Relaxed point defects in DyAg2In (Fm-3m)

Each is one defect in a periodic cell, named by the atoms that it adds and removes. Nearby atoms may have rearranged, and its site needn't be the most stable one. Unless it was free, the lattice is the bulk crystal's, which may come from another functional.

One In vacancy (Ag24Dy12In11), relaxed in PBEsol:
47
Lattice="0 6.8639 -6.8639 0 -6.8639 -6.8639 -10.2958 0 10.2958" pbc="T T T"
Ag -1.682 -1.611 -8.586
Ag -1.75 1.611 -8.574
Dy -3.313 -3.432 -6.869
In -3.489 -0.04 -6.864
Dy -3.355 3.432 -6.862
In -0.014 3.432 -6.905
Ag -5.255 -1.846 -5.266
Ag -5.117 1.772 -5.192
Ag -1.716 -5.259 -5.148
Ag -1.716 -1.605 -5.148
Ag -1.716 1.618 -5.148
Ag -1.716 5.246 -5.148
In -3.439 -3.432 -3.475
Dy -6.864 -3.432 -3.367
Dy -0.119 -3.432 -3.427
Dy -10.187 -0.005 -3.432
In -6.864 0 -3.432
Dy -3.541 0.005 -3.432
In -3.418 3.432 -3.391
Dy -0.077 3.432 -3.433
Ag -5.113 -5.094 -1.675
Ag -8.61 -1.772 -1.672
Ag -5.113 -1.77 -1.675
Ag -1.75 -1.611 -1.71
Ag -1.682 1.611 -1.722
Ag -8.472 1.846 -1.598
Ag -5.262 1.846 -1.597
Ag -5.262 5.018 -1.597
Dy -6.864 -6.801 0
In -6.864 -3.432 0
Dy -6.864 -0.063 0
In -10.238 0.04 0
In -3.489 0.04 0
Ag -8.466 1.846 1.597
Ag -5.255 1.846 1.598
Ag -8.466 5.018 1.597
Ag -8.614 -5.094 1.675
Ag -8.614 -1.77 1.675
Ag -5.117 -1.772 1.672
Dy -6.864 -3.432 3.367
Dy -10.187 0.005 3.432
In -6.864 0 3.432
Dy -3.541 -0.005 3.432
In -10.289 -3.432 3.475
Ag -8.61 1.772 5.192
Ag -8.472 -1.846 5.266
In -10.238 -0.04 6.864
